Relaxed structures: P63/mmc Tc(0001) on P63/mmc Re(0001)

1 cell of Tc(0001) on 1 of Re(0001), with [1-210] along [11-20]; the film is strained by +0.7% and +0.7% in the plane and −0.3% along its normal. The learned potential PET-MAD placed the film on the substrate, for up to three pairs of terminations. DFT then relaxed up to 6 Å on each side of the interface, with the rest of the substrate held and the rest of the film rigid, and the same atoms of each slab alone.

The interface (Re6Tc6), relaxed in r2SCAN+rVV10:
12
Lattice="2.751 0 0 -1.3755 2.3824 0 0 0 38.4" pbc="T T F"
Re 0 1.589 7.185
Re 1.375 0.795 9.303
Re 0 1.588 11.564
Re 1.373 0.795 13.734
Re 0.015 1.577 16.014
Re 1.387 0.784 18.193
Tc 0.019 1.575 20.448
Tc 1.382 0.789 22.563
Tc 0.008 1.581 24.808
Tc 1.39 0.782 26.92
Tc 0.01 1.583 29.121
Tc 1.388 0.788 31.204

The strained slab of P63/mmc Tc(0001) alone (Tc6), relaxed in r2SCAN+rVV10:
6
Lattice="2.751 0 0 -1.3755 2.3824 0 0 0 24" pbc="T T F"
Tc -0.01 1.587 6.643
Tc 1.372 0.789 8.664
Tc -0.015 1.586 10.967
Tc 1.374 0.784 13.072
Tc -0.006 1.585 15.273
Tc 1.372 0.789 17.356
